Relaxed point defects in ZrTl2O3 (Pnma)

Each is one defect in a periodic cell, named by the atoms that it adds and removes. Nearby atoms may have rearranged, and its site needn't be the most stable one. Unless it was free, the lattice is the bulk crystal's, which may come from another functional.

One O vacancy (O35Tl24Zr12, charge +2), loosely relaxed in r2SCAN:
71
Lattice="0 0 -10.1335 0 -11.8936 0 -13.1885 0 0" pbc="T T T"
Zr -11.921 -10.903 -9.97
O -12.369 -4.957 -9.81
Zr -11.829 -6.963 -9.678
Zr -11.83 -2.951 -9.676
O -12.446 -9.015 -9.486
O -12.446 -0.899 -9.486
O -2.627 -8.992 -9.199
O -2.569 -4.958 -9.174
O -2.626 -0.924 -9.199
Tl -5.085 -8.911 -8.811
Tl -5.059 -4.955 -8.786
Tl -5.084 -0.999 -8.811
O -11.154 -6.863 -7.828
O -11.157 -3.053 -7.826
Tl -8.744 -6.887 -7.608
Tl -2.079 -6.941 -7.551
Tl -8.746 -3.025 -7.609
Tl -2.079 -2.974 -7.551
Tl -2.062 -10.904 -7.535
Tl -9.262 -10.906 -7.332
O -4.421 -10.9 -7.285
O -4.446 -6.953 -7.242
O -4.445 -2.951 -7.242
Tl -11.958 -8.594 -6.292
Tl -11.763 -4.96 -6.3
Tl -11.961 -1.323 -6.291
O -9.508 -8.874 -5.963
O -9.329 -4.956 -6.034
O -9.511 -1.041 -5.961
Zr -5.256 -10.902 -5.518
Zr -5.259 -6.938 -5.447
Zr -5.259 -2.971 -5.447
O -7.498 -10.903 -5.348
O -5.853 -8.933 -5.292
O -5.861 -4.955 -5.334
O -5.853 -0.978 -5.289
O -7.393 -6.951 -4.875
O -7.395 -2.96 -4.879
Zr -7.951 -8.928 -4.754
Zr -7.952 -0.985 -4.754
Zr -7.935 -4.956 -4.675
O -3.946 -10.901 -4.08
O -3.926 -6.929 -4.042
O -3.925 -2.978 -4.043
Tl -1.497 -10.903 -3.726
Tl -1.485 -6.944 -3.741
Tl -1.485 -2.969 -3.742
O -8.563 -9.043 -2.901
O -8.566 -0.872 -2.901
O -8.635 -4.956 -2.831
Tl -10.962 -8.809 -2.716
Tl -10.964 -1.103 -2.716
Tl -4.529 -8.932 -2.483
Tl -11.014 -4.956 -2.476
Tl -4.529 -0.976 -2.483
Tl -4.453 -4.954 -2.446
O -2.136 -8.889 -2.201
O -2.036 -4.955 -2.221
O -2.137 -1.027 -2.202
Tl -8.028 -10.904 -1.279
Tl -7.951 -6.965 -1.324
Tl -7.952 -2.947 -1.324
O -10.605 -10.902 -1.182
O -10.434 -7.063 -0.88
O -10.434 -2.849 -0.878
O -0.526 -10.904 -0.748
Zr -1.299 -0.998 -0.45
Zr -1.298 -8.917 -0.449
O -0.611 -6.981 -0.419
Zr -1.227 -4.957 -0.44
O -0.611 -2.933 -0.418

One O vacancy (O35Tl24Zr12, charge +1, atomic moments summing to 0.3 μB), relaxed in r2SCAN:
71
Lattice="0 0 -10.1335 0 -11.8936 0 -13.1885 0 0" pbc="T T T"
Zr -11.904 -10.903 -9.87
Zr -11.853 -6.947 -9.668
O -12.442 -4.956 -9.68
Zr -11.851 -2.965 -9.672
O -12.472 -8.972 -9.542
O -12.473 -0.942 -9.545
O -2.628 -8.973 -9.117
O -2.608 -4.958 -9.123
O -2.626 -0.948 -9.117
Tl -5.08 -4.955 -8.77
Tl -5.105 -8.962 -8.695
Tl -5.104 -0.951 -8.695
O -11.068 -6.942 -7.858
O -11.064 -2.967 -7.863
Tl -8.98 -10.904 -7.828
Tl -8.66 -6.907 -7.687
Tl -8.658 -3.004 -7.688
Tl -2.031 -10.906 -7.475
Tl -2.065 -6.94 -7.513
Tl -2.064 -2.976 -7.513
O -4.367 -10.902 -7.174
O -4.43 -6.927 -7.247
O -4.429 -2.981 -7.245
Tl -11.707 -8.919 -6.494
Tl -11.704 -0.99 -6.501
Tl -11.718 -4.952 -6.367
O -9.246 -9.04 -6.187
O -9.243 -0.876 -6.187
O -9.266 -4.955 -6.101
O -5.887 -8.935 -5.498
Zr -5.271 -6.944 -5.464
Zr -5.27 -2.967 -5.463
O -5.886 -0.976 -5.496
Zr -5.23 -10.902 -5.399
O -5.876 -4.956 -5.413
O -7.354 -6.956 -4.768
O -7.352 -2.956 -4.764
Zr -7.933 -8.948 -4.746
Zr -7.933 -4.956 -4.692
Zr -7.933 -0.966 -4.744
O -7.263 -10.903 -4.546
O -3.927 -10.9 -3.972
O -3.955 -6.953 -4.041
O -3.953 -2.956 -4.04
Tl -1.498 -6.946 -3.69
Tl -1.496 -2.968 -3.691
Tl -1.473 -10.904 -3.628
O -8.801 -8.89 -2.976
O -8.801 -1.025 -2.975
O -8.731 -4.959 -2.886
Tl -11.142 -8.803 -2.679
Tl -11.142 -1.105 -2.681
Tl -11.093 -4.956 -2.52
Tl -4.505 -4.956 -2.455
Tl -4.54 -8.9 -2.418
Tl -4.54 -1.01 -2.419
O -2.111 -4.958 -2.175
O -2.17 -8.889 -2.146
O -2.171 -1.026 -2.148
Tl -8.08 -10.904 -1.538
Tl -8.048 -6.969 -1.415
Tl -8.046 -2.947 -1.416
O -10.644 -10.903 -1.138
O -10.51 -6.978 -0.925
O -10.509 -2.93 -0.928
O -0.601 -10.904 -0.604
Zr -1.316 -8.916 -0.388
O -0.657 -6.96 -0.397
Zr -1.282 -4.957 -0.395
O -0.655 -2.954 -0.402
Zr -1.316 -0.999 -0.39

One Zr vacancy (O36Tl24Zr11, charge -4), loosely relaxed in r2SCAN:
71
Lattice="0 0 -10.1335 0 -11.8936 0 -13.1885 0 0" pbc="T T T"
O -12.344 -8.924 -9.903
O -12.34 -0.983 -9.907
Zr -11.812 -6.969 -9.729
O -12.45 -4.955 -9.67
Zr -11.815 -2.939 -9.722
Tl -10.782 -10.889 -9.015
O -2.334 -8.999 -9.016
O -2.573 -4.962 -9.044
O -2.329 -0.892 -9.008
Tl -4.814 -9.013 -8.868
Tl -4.811 -0.899 -8.869
Tl -5.017 -4.957 -8.742
O -11.12 -6.951 -7.886
O -11.125 -2.958 -7.879
Tl -8.798 -7.126 -7.612
Tl -8.801 -2.793 -7.606
Tl -1.946 -7.001 -7.515
Tl -1.942 -2.906 -7.521
O -4.69 -10.906 -7.327
O -4.359 -7.015 -7.309
O -4.356 -2.898 -7.309
Tl -1.624 -10.892 -7.201
O -12.369 -10.904 -7.123
Tl -11.748 -4.96 -6.428
Tl -11.943 -8.826 -6.062
O -9.272 -4.959 -6.123
Tl -11.943 -1.086 -6.059
O -9.397 -8.758 -5.869
O -9.397 -1.165 -5.862
O -5.905 -4.958 -5.735
Zr -5.258 -6.937 -5.553
Zr -5.257 -2.979 -5.554
Zr -5.309 -10.905 -5.483
O -5.889 -8.907 -5.501
O -5.889 -1.009 -5.5
Zr -7.916 -4.958 -4.752
O -7.246 -6.905 -4.682
O -7.244 -3.013 -4.681
O -7.33 -10.906 -4.647
Zr -7.932 -8.896 -4.645
Zr -7.93 -1.024 -4.64
O -3.928 -10.905 -4.091
O -3.935 -6.846 -4.147
O -3.934 -3.067 -4.146
Tl -1.407 -6.894 -3.645
Tl -1.407 -3.016 -3.646
Tl -1.364 -10.903 -3.499
O -8.706 -4.956 -2.948
O -8.593 -8.79 -2.812
O -8.587 -1.127 -2.805
Tl -11.105 -9.038 -2.453
Tl -4.447 -8.889 -2.523
Tl -4.484 -4.956 -2.516
Tl -11.046 -4.95 -2.488
Tl -4.442 -1.026 -2.52
Tl -11.106 -0.877 -2.447
O -2.126 -8.68 -2.18
O -2.119 -1.232 -2.176
O -2.148 -4.948 -2.13
O -10.267 -10.904 -1.465
Tl -7.996 -10.905 -1.37
Tl -7.983 -6.895 -1.368
Tl -7.983 -3.023 -1.362
O -0.889 -10.899 -0.979
O -10.363 -6.826 -0.891
O -10.363 -3.086 -0.882
Zr -1.122 -8.986 -0.429
O -0.643 -6.913 -0.426
Zr -1.262 -4.955 -0.351
O -0.652 -2.994 -0.402
Zr -1.119 -0.917 -0.424

One Zr vacancy (O36Tl24Zr11, charge -3, atomic moments summing to 0.8 μB), relaxed in r2SCAN:
71
Lattice="0 0 -10.1335 0 -11.8936 0 -13.1885 0 0" pbc="T T T"
O -12.361 -8.937 -9.919
O -12.36 -0.974 -9.924
Zr -11.825 -6.971 -9.738
O -12.446 -4.956 -9.683
Zr -11.827 -2.941 -9.733
Tl -11.039 -10.903 -9.169
O -2.367 -9.015 -9.015
O -2.579 -4.962 -9.049
O -2.367 -0.891 -9.013
Tl -4.846 -9.012 -8.824
Tl -4.845 -0.898 -8.825
Tl -5.031 -4.958 -8.744
O -11.11 -6.971 -7.901
O -11.115 -2.935 -7.896
Tl -8.766 -7.08 -7.611
Tl -8.77 -2.828 -7.608
Tl -1.955 -6.985 -7.515
Tl -1.954 -2.925 -7.519
O -12.195 -10.905 -7.279
O -4.527 -10.903 -7.271
Tl -1.703 -10.9 -7.303
O -4.358 -7.004 -7.304
O -4.358 -2.907 -7.307
Tl -11.741 -4.958 -6.445
Tl -11.854 -8.802 -6.099
O -9.266 -4.958 -6.101
Tl -11.857 -1.108 -6.091
O -9.369 -8.729 -5.878
O -9.372 -1.175 -5.875
O -5.907 -4.956 -5.716
Zr -5.285 -10.903 -5.47
O -5.886 -8.909 -5.523
Zr -5.253 -6.933 -5.545
Zr -5.255 -2.978 -5.548
O -5.888 -1.003 -5.526
O -7.315 -10.903 -4.658
Zr -7.906 -4.957 -4.727
Zr -7.915 -8.899 -4.642
O -7.232 -6.908 -4.639
O -7.234 -3.004 -4.642
Zr -7.915 -1.014 -4.64
O -3.945 -10.904 -4.051
O -3.926 -6.857 -4.141
O -3.928 -3.054 -4.144
Tl -1.43 -3.017 -3.652
Tl -1.425 -6.897 -3.649
Tl -1.391 -10.904 -3.502
O -8.709 -4.958 -2.928
O -8.59 -8.862 -2.801
O -8.588 -1.054 -2.798
Tl -4.474 -8.877 -2.508
Tl -11.057 -4.955 -2.524
Tl -4.497 -4.955 -2.515
Tl -4.474 -1.037 -2.509
Tl -11.057 -9.049 -2.416
Tl -11.058 -0.863 -2.413
O -2.148 -8.698 -2.18
O -2.148 -1.219 -2.179
O -2.156 -4.953 -2.133
Tl -7.994 -6.906 -1.371
Tl -7.995 -3.01 -1.367
Tl -7.899 -10.904 -1.343
O -10.227 -10.9 -1.186
O -0.882 -10.903 -0.942
O -10.408 -6.862 -0.939
O -10.409 -3.05 -0.934
Zr -1.163 -8.986 -0.434
O -0.658 -6.921 -0.414
Zr -1.272 -4.957 -0.356
O -0.663 -2.991 -0.4
Zr -1.164 -0.926 -0.433

One Tl vacancy (O36Tl23Zr12, charge -1), loosely relaxed in r2SCAN:
71
Lattice="0 0 -10.1335 0 -11.8936 0 -13.1885 0 0" pbc="T T T"
O -12.481 -8.905 -9.766
Zr -11.856 -6.931 -9.761
Zr -11.857 -2.977 -9.763
O -12.483 -1.005 -9.769
Zr -11.847 -10.902 -9.699
O -12.51 -4.954 -9.726
O -2.663 -4.957 -9.174
O -2.644 -8.898 -9.145
O -2.646 -1.016 -9.146
Tl -5.129 -8.878 -8.782
Tl -5.131 -1.025 -8.782
Tl -5.139 -4.952 -8.741
O -11.037 -6.91 -7.977
O -11.04 -2.995 -7.977
O -11.191 -10.904 -7.899
Tl -2.123 -10.903 -7.553
Tl -8.692 -6.994 -7.587
Tl -2.065 -6.925 -7.568
Tl -2.066 -2.985 -7.567
Tl -8.695 -2.912 -7.589
O -4.523 -10.901 -7.332
O -4.425 -6.931 -7.276
O -4.426 -2.973 -7.276
Tl -11.692 -8.976 -6.448
Tl -11.675 -4.955 -6.447
Tl -11.692 -0.934 -6.446
O -9.203 -4.956 -6.021
O -9.365 -8.621 -5.832
O -9.366 -1.295 -5.827
O -5.946 -8.903 -5.594
O -5.901 -4.954 -5.585
O -5.945 -1.006 -5.595
Zr -5.352 -10.901 -5.538
Zr -5.272 -6.939 -5.487
Zr -5.271 -2.968 -5.487
O -7.341 -10.901 -4.669
Zr -7.93 -8.889 -4.61
Zr -7.881 -4.955 -4.611
Zr -7.929 -1.021 -4.609
O -7.197 -6.917 -4.467
O -7.197 -2.992 -4.467
O -4 -10.898 -4.142
O -3.925 -6.948 -4.096
O -3.924 -2.953 -4.097
Tl -1.515 -10.9 -3.737
Tl -1.456 -6.952 -3.699
Tl -1.455 -2.957 -3.699
O -8.671 -8.942 -2.774
O -8.746 -4.957 -2.839
O -8.668 -0.969 -2.772
Tl -11.047 -8.946 -2.591
Tl -11.093 -4.954 -2.613
Tl -11.045 -0.959 -2.591
Tl -4.531 -8.934 -2.51
Tl -4.513 -4.953 -2.499
Tl -4.529 -0.972 -2.511
O -2.163 -8.945 -2.215
O -2.157 -4.957 -2.236
O -2.162 -0.965 -2.217
Tl -8.04 -6.925 -1.346
Tl -8.042 -2.989 -1.345
Tl -8.078 -10.902 -1.24
O -10.495 -10.899 -0.987
O -10.516 -6.916 -1.025
O -10.517 -2.989 -1.026
O -0.702 -6.934 -0.5
O -0.703 -2.977 -0.501
O -0.715 -10.902 -0.41
Zr -1.317 -8.921 -0.426
Zr -1.326 -4.956 -0.442
Zr -1.318 -0.989 -0.427

One interstitial O atom (O37Tl24Zr12, charge -2), loosely relaxed in r2SCAN:
73
Lattice="0 0 -10.1335 0 -11.8936 0 -13.1885 0 0" pbc="T T T"
Zr -11.796 -2.966 -9.87
Zr -11.929 -10.984 -9.772
Zr -11.89 -6.985 -9.689
O -12.457 -4.978 -9.691
O -12.543 -8.964 -9.596
O -2.842 -1.012 -9.243
O -2.622 -9.042 -9.088
O -2.657 -5.003 -8.983
Tl -5.174 -0.953 -8.758
Tl -5.078 -9.034 -8.742
Tl -5.112 -4.937 -8.695
O -0.262 -0.025 -8.649
O -10.776 -10.948 -8.142
O -11.062 -2.786 -8.047
O -11.063 -6.946 -7.892
Tl -8.52 -10.975 -7.62
Tl -8.697 -6.946 -7.642
Tl -8.709 -2.841 -7.644
Tl -2.076 -7.028 -7.499
Tl -2.119 -2.774 -7.534
Tl -1.998 -10.844 -7.253
O -4.452 -6.999 -7.255
O -4.574 -10.939 -7.213
O -4.518 -2.933 -7.228
Tl -11.668 -9.082 -6.585
Tl -11.887 -0.818 -6.612
Tl -11.743 -4.845 -6.541
O -9.22 -8.96 -6.08
O -9.291 -4.89 -6.098
O -9.188 -0.989 -5.98
O -5.923 -4.951 -5.559
Zr -5.28 -6.931 -5.473
Zr -5.259 -10.919 -5.379
O -5.861 -8.922 -5.397
Zr -5.265 -2.977 -5.415
O -5.876 -1.007 -5.358
O -7.327 -6.934 -4.731
Zr -7.942 -4.955 -4.704
Zr -7.914 -8.928 -4.649
O -7.279 -10.899 -4.529
O -7.28 -2.999 -4.53
Zr -7.896 -0.998 -4.549
O -3.956 -6.846 -4.064
O -3.889 -3.033 -4.05
O -3.906 -10.901 -3.985
Tl -1.489 -6.872 -3.623
Tl -1.423 -2.934 -3.599
Tl -1.331 -10.907 -3.477
O -8.763 -8.848 -2.883
O -8.732 -5.076 -2.914
O -8.704 -0.999 -2.752
Tl -11.177 -0.848 -2.74
Tl -11.165 -8.884 -2.649
Tl -11.103 -5.059 -2.619
Tl -4.545 -8.894 -2.481
Tl -4.482 -4.921 -2.422
Tl -4.363 -0.999 -2.343
O -2.231 -8.727 -2.156
O -2.123 -4.888 -2.056
O -2.027 -1.061 -2.122
Tl -8.055 -3.05 -1.387
Tl -8.252 -10.86 -1.293
Tl -8.103 -6.961 -1.346
O -10.649 -10.758 -1.205
O -10.42 -3.329 -1.051
O -10.553 -7 -0.954
O -0.662 -10.809 -0.884
Zr -1.333 -8.942 -0.4
O -12.154 -1.078 -0.43
O -0.721 -6.941 -0.343
Zr -1.323 -4.938 -0.252
Zr -1.235 -0.903 -0.234
O -0.752 -2.95 -0.088

One interstitial O atom (O37Tl24Zr12, charge -1, atomic moments summing to 0.8 μB), relaxed in r2SCAN:
73
Lattice="0 0 -10.1335 0 -11.8936 0 -13.1885 0 0" pbc="T T T"
Zr -11.892 -10.941 -9.767
Zr -11.82 -2.974 -9.835
Zr -11.89 -6.974 -9.698
O -12.467 -4.972 -9.701
O -12.538 -8.96 -9.618
O -2.814 -0.875 -9.193
O -2.6 -9.128 -9.055
O -2.65 -4.999 -8.961
Tl -5.074 -9.005 -8.7
Tl -5.11 -4.946 -8.691
Tl -5.179 -0.976 -8.735
O -0.279 -0.017 -8.554
O -10.76 -10.931 -8.145
O -11.056 -2.798 -8.037
O -11.046 -6.95 -7.914
Tl -8.676 -6.944 -7.664
Tl -8.685 -2.861 -7.67
Tl -8.492 -10.951 -7.646
Tl -2.099 -11.021 -7.569
Tl -2.054 -7.017 -7.465
Tl -2.084 -2.846 -7.51
O -4.431 -7.006 -7.251
O -4.396 -10.926 -7.152
O -4.484 -2.921 -7.242
Tl -11.652 -9.055 -6.564
Tl -11.801 -0.839 -6.553
Tl -11.717 -4.872 -6.521
O -9.206 -8.964 -6.093
O -9.271 -4.89 -6.114
O -9.158 -0.977 -6.033
O -5.907 -4.949 -5.57
Zr -5.273 -6.929 -5.471
O -5.849 -8.929 -5.427
Zr -5.257 -2.974 -5.432
O -5.856 -0.991 -5.393
Zr -5.237 -10.91 -5.338
Zr -7.906 -8.926 -4.658
O -7.311 -6.933 -4.718
Zr -7.932 -4.949 -4.711
O -7.267 -2.988 -4.558
Zr -7.889 -0.993 -4.58
O -7.254 -10.898 -4.524
O -3.895 -3.025 -4.054
O -3.963 -6.854 -4.048
O -3.965 -10.9 -3.891
Tl -1.499 -6.877 -3.609
Tl -1.44 -2.966 -3.602
Tl -1.423 -10.897 -3.508
O -8.768 -8.859 -2.898
O -8.75 -5.047 -2.931
O -8.736 -0.994 -2.801
Tl -11.168 -8.889 -2.668
Tl -11.193 -0.892 -2.699
Tl -11.124 -5.038 -2.637
Tl -4.58 -8.848 -2.425
Tl -4.512 -4.92 -2.429
Tl -4.426 -1.036 -2.33
O -2.251 -8.739 -2.139
O -2.071 -1.075 -2.111
O -2.148 -4.897 -2.047
Tl -8.117 -6.95 -1.374
Tl -8.086 -3.032 -1.4
Tl -8.215 -10.871 -1.329
O -10.632 -10.755 -1.183
O -10.479 -3.259 -1.073
O -10.572 -6.996 -0.979
O -0.664 -10.822 -0.849
Zr -1.331 -8.951 -0.4
O -0.744 -6.947 -0.32
Zr -1.336 -4.943 -0.253
O -12.21 -1.041 -0.323
Zr -1.247 -0.899 -0.28
O -0.781 -2.939 -0.094

One interstitial Zr atom (O36Tl24Zr13, charge +4), loosely relaxed in r2SCAN:
73
Lattice="0 0 -10.1335 0 -11.8936 0 -13.1885 0 0" pbc="T T T"
O -12.442 -8.917 -10.12
O -12.396 -4.931 -9.984
Zr -11.817 -2.939 -9.92
Zr -11.798 -6.916 -9.806
Zr -12.108 -10.896 -9.667
O -2.573 -0.754 -9.244
O -2.575 -9.183 -9.086
O -2.687 -4.937 -9.094
Tl -5.167 -4.946 -8.851
Tl -5.156 -8.819 -8.699
Tl -5.179 -1.081 -8.693
Zr -2.054 -10.957 -8.278
O -11.095 -2.825 -8.105
O -11.081 -6.955 -7.992
O -0.088 -10.965 -7.871
Tl -8.689 -2.89 -7.775
Tl -8.658 -6.942 -7.73
Tl -2.007 -3.132 -7.614
Tl -8.885 -10.868 -7.516
Tl -2.041 -6.83 -7.459
O -4.458 -6.94 -7.37
O -4.414 -2.945 -7.354
O -3.671 -10.937 -7.032
Tl -11.646 -4.892 -6.53
O -9.227 -4.901 -6.22
Tl -11.782 -1.319 -6.204
Tl -11.757 -8.543 -6.146
O -9.345 -8.888 -6.023
O -9.354 -0.976 -6.045
O -5.717 -0.945 -5.552
Zr -5.077 -10.875 -5.536
Zr -5.21 -6.907 -5.532
O -5.796 -4.928 -5.493
Zr -5.203 -2.961 -5.538
O -5.691 -8.924 -5.42
O -7.277 -10.875 -5.243
Tl -2.342 -0.985 -5.146
O -7.278 -6.936 -4.899
Zr -7.853 -8.925 -4.754
Zr -7.878 -4.926 -4.811
O -7.256 -2.923 -4.844
Zr -7.849 -0.939 -4.789
O -3.768 -2.864 -4.203
O -3.873 -6.87 -4.12
O -3.953 -11.001 -3.977
Tl -1.456 -6.859 -3.856
Tl -1.168 -10.453 -3.673
Tl -1.096 -3.407 -3.609
O -8.632 -4.959 -3.004
O -8.479 -9.04 -2.911
O -8.457 -0.799 -2.942
Tl -10.99 -4.987 -2.698
Tl -4.491 -4.926 -2.552
Tl -10.862 -0.812 -2.567
Tl -10.866 -9.024 -2.485
Tl -4.541 -8.819 -2.533
O -1.918 -0.999 -2.5
Tl -4.472 -1.044 -2.409
O -2.072 -8.706 -2.248
O -2.083 -5.077 -2.17
Tl -7.974 -2.973 -1.471
Tl -7.965 -6.895 -1.428
Tl -7.987 -10.89 -1.173
O -10.445 -2.94 -1.146
O -10.431 -6.944 -1.049
Zr -1.291 -1.033 -0.676
O -10.422 -10.881 -0.485
Zr -1.308 -8.802 -0.469
Zr -1.333 -4.965 -0.359
O -0.796 -2.973 -0.375
O -0.917 -10.866 -0.345
O -12.464 -0.948 -0.113
O -0.792 -6.916 -0.027

One interstitial Zr atom (O36Tl24Zr13, charge +3, atomic moments summing to 0.3 μB), loosely relaxed in r2SCAN:
73
Lattice="0 0 -10.1335 0 -11.8936 0 -13.1885 0 0" pbc="T T T"
O -12.465 -0.985 -9.895
O -12.456 -8.896 -9.804
Zr -11.806 -2.963 -9.756
Zr -11.808 -6.904 -9.667
O -12.447 -4.931 -9.742
Zr -12.077 -10.896 -9.493
O -2.623 -0.782 -9.453
O -2.669 -9.158 -9.336
O -2.684 -4.918 -9.232
Tl -5.191 -4.939 -8.948
Tl -5.353 -8.788 -8.725
Tl -5.385 -1.072 -8.734
Zr -2.294 -10.947 -8.432
O -11.022 -2.896 -7.951
O -0.461 -10.921 -7.851
O -11.034 -6.936 -7.862
Tl -9.022 -10.89 -7.698
Tl -2.121 -3.06 -7.705
Tl -8.642 -2.923 -7.663
Tl -8.631 -6.915 -7.636
Tl -2.113 -6.865 -7.609
O -4.512 -2.964 -7.469
O -4.504 -6.895 -7.445
O -3.871 -10.975 -7.155
Tl -11.616 -4.895 -6.377
Tl -11.655 -8.807 -6.284
Tl -11.683 -1.066 -6.333
O -9.151 -4.907 -6.057
O -9.194 -8.951 -6.027
O -9.221 -0.925 -6.025
O -5.896 -0.934 -5.808
O -5.827 -8.935 -5.721
Zr -5.188 -10.895 -5.567
Zr -5.232 -6.929 -5.586
Zr -5.24 -2.921 -5.615
O -5.788 -4.924 -5.53
Tl -2.266 -0.755 -5.217
Zr -7.832 -8.931 -4.655
O -7.188 -6.943 -4.675
Zr -7.805 -4.924 -4.662
Zr -7.848 -0.938 -4.665
O -7.109 -10.884 -4.559
O -7.175 -2.913 -4.631
O -3.76 -2.726 -4.373
O -3.836 -6.976 -4.243
O -3.957 -11.055 -4.094
Tl -1.372 -6.883 -3.941
Tl -1.073 -3.303 -3.713
Tl -0.654 -10.532 -3.62
O -8.656 -8.912 -2.859
O -8.616 -4.953 -2.869
O -8.663 -0.931 -2.864
Tl -4.417 -4.958 -2.668
Tl -4.328 -8.945 -2.602
Tl -10.977 -4.974 -2.574
Tl -4.345 -1.051 -2.458
O -1.825 -0.988 -2.543
Tl -11.001 -0.9 -2.466
Tl -10.972 -8.938 -2.392
O -1.875 -8.798 -2.385
O -2.037 -5.038 -2.287
Tl -7.964 -6.915 -1.359
Tl -7.978 -2.946 -1.379
Tl -8.086 -10.892 -1.256
O -10.449 -2.969 -0.995
O -10.444 -6.925 -0.909
Zr -1.196 -1.028 -0.709
O -10.601 -10.868 -0.624
O -0.777 -10.871 -0.46
Zr -1.225 -8.83 -0.539
Zr -1.292 -4.951 -0.455
O -0.678 -2.988 -0.531
O -0.716 -6.904 -0.263

One interstitial Tl atom (O36Tl25Zr12, charge +3), relaxed in r2SCAN:
73
Lattice="0 0 -10.1335 0 -11.8936 0 -13.1885 0 0" pbc="T T T"
Zr -11.867 -10.903 -9.775
O -12.48 -8.93 -9.726
Zr -11.856 -6.932 -9.739
O -12.487 -4.956 -9.696
Zr -11.855 -2.98 -9.74
O -12.48 -0.984 -9.725
Tl -6.686 -10.907 -9.574
O -2.65 -4.96 -9.074
O -2.634 -8.927 -9.021
O -2.628 -0.994 -9.012
Tl -5.104 -4.957 -8.826
Tl -4.843 -8.962 -8.524
Tl -4.837 -0.953 -8.525
O -11.055 -10.902 -7.959
O -11.012 -6.957 -7.953
O -11.01 -2.953 -7.955
Tl -8.664 -6.925 -7.689
Tl -8.662 -2.993 -7.689
Tl -8.851 -10.905 -7.577
Tl -1.998 -6.868 -7.481
Tl -1.999 -3.055 -7.476
Tl -1.835 -10.903 -7.44
O -4.452 -7.093 -7.346
O -4.448 -2.819 -7.343
O -4.215 -10.905 -7.119
Tl -11.764 -8.866 -6.46
Tl -11.715 -4.956 -6.458
Tl -11.764 -1.047 -6.46
O -9.214 -9.094 -6.094
O -9.232 -4.96 -6.076
O -9.214 -0.821 -6.092
O -5.922 -8.958 -5.615
O -5.909 -4.957 -5.633
O -5.921 -0.956 -5.611
Zr -5.307 -6.949 -5.516
Zr -5.307 -2.965 -5.515
Zr -5.219 -10.903 -5.38
Zr -7.886 -8.95 -4.689
Zr -7.913 -4.958 -4.672
Zr -7.886 -0.965 -4.688
O -7.286 -6.968 -4.609
O -7.288 -2.947 -4.614
O -7.203 -10.904 -4.458
O -3.979 -6.951 -4.139
O -3.981 -2.96 -4.135
O -3.985 -10.9 -3.916
Tl -1.481 -6.922 -3.671
Tl -1.482 -2.993 -3.666
Tl -1.501 -10.906 -3.614
O -8.786 -9.052 -2.891
O -8.747 -4.957 -2.891
O -8.783 -0.866 -2.888
Tl -11.228 -8.816 -2.652
Tl -11.227 -1.096 -2.652
Tl -11.143 -4.955 -2.633
Tl -4.537 -4.958 -2.5
Tl -4.527 -8.849 -2.416
Tl -4.53 -1.062 -2.416
O -2.185 -4.961 -2.162
O -2.172 -8.905 -2.134
O -2.177 -1.011 -2.129
Tl -8.376 -10.904 -1.7
Tl -8.098 -6.901 -1.379
Tl -8.098 -3.012 -1.379
O -10.567 -10.902 -1.113
O -10.552 -6.94 -1.042
O -10.551 -2.967 -1.042
O -0.708 -10.905 -0.413
Zr -1.334 -8.915 -0.366
O -0.716 -6.944 -0.385
Zr -1.338 -4.958 -0.381
O -0.715 -2.972 -0.389
Zr -1.334 -1.001 -0.363

One interstitial Tl atom (O36Tl25Zr12, charge +1), loosely relaxed in r2SCAN:
73
Lattice="0 0 -10.1335 0 -11.8936 0 -13.1885 0 0" pbc="T T T"
Zr -11.895 -6.918 -9.753
Zr -11.907 -10.832 -9.73
O -12.544 -8.875 -9.729
Zr -11.928 -2.936 -9.61
O -12.556 -4.934 -9.535
O -12.572 -0.931 -9.518
O -2.695 -8.882 -9.31
O -2.702 -0.939 -9.287
O -2.688 -4.919 -9.249
Tl -5.175 -8.861 -8.875
Tl -5.179 -0.947 -8.874
Tl -5.171 -4.924 -8.848
O -11.167 -10.796 -7.891
O -11.077 -6.985 -7.948
Tl -8.758 -2.933 -7.82
Tl -2.176 -10.82 -7.698
Tl -2.136 -6.928 -7.666
O -11.218 -2.921 -7.748
Tl -2.166 -2.931 -7.662
Tl -8.795 -10.943 -7.606
Tl -8.729 -6.883 -7.614
O -4.497 -10.843 -7.376
O -4.467 -6.914 -7.357
O -4.493 -2.92 -7.38
Tl -12.408 -0.682 -6.764
Tl -12.158 -5.214 -6.675
Tl -11.746 -8.875 -6.366
O -9.28 -8.896 -6.049
O -9.324 -4.748 -5.987
O -9.231 -1.118 -5.995
O -5.947 -4.908 -5.652
Zr -5.289 -10.859 -5.564
O -5.925 -8.874 -5.573
Zr -5.301 -6.887 -5.566
Zr -5.268 -2.942 -5.558
O -5.898 -0.959 -5.581
Tl -10.791 -2.835 -5.114
O -7.291 -10.869 -4.655
Zr -7.918 -8.881 -4.671
O -7.315 -6.884 -4.663
Zr -7.907 -4.9 -4.652
Zr -7.862 -0.966 -4.62
O -7.214 -2.942 -4.531
O -3.933 -10.86 -4.186
O -3.964 -6.863 -4.169
O -3.891 -2.956 -4.206
Tl -1.471 -10.87 -3.812
Tl -1.492 -6.866 -3.8
Tl -1.449 -2.952 -3.781
O -8.71 -8.883 -2.862
O -8.75 -4.898 -2.867
O -8.738 -0.967 -2.846
Tl -11.069 -8.892 -2.579
Tl -4.508 -8.873 -2.586
Tl -4.51 -4.893 -2.56
Tl -4.49 -0.966 -2.589
Tl -11.1 -4.906 -2.446
Tl -11.081 -0.925 -2.392
O -2.131 -8.874 -2.343
O -2.149 -4.888 -2.272
O -2.128 -0.978 -2.304
Tl -8.009 -10.851 -1.355
Tl -8.033 -6.895 -1.379
Tl -7.987 -2.941 -1.372
O -10.514 -6.894 -0.965
O -10.477 -10.849 -0.89
O -10.497 -2.929 -0.77
O -0.667 -10.871 -0.587
O -0.673 -6.884 -0.578
Zr -1.325 -8.877 -0.548
Zr -1.326 -4.91 -0.485
O -0.645 -2.932 -0.518
Zr -1.325 -0.954 -0.508
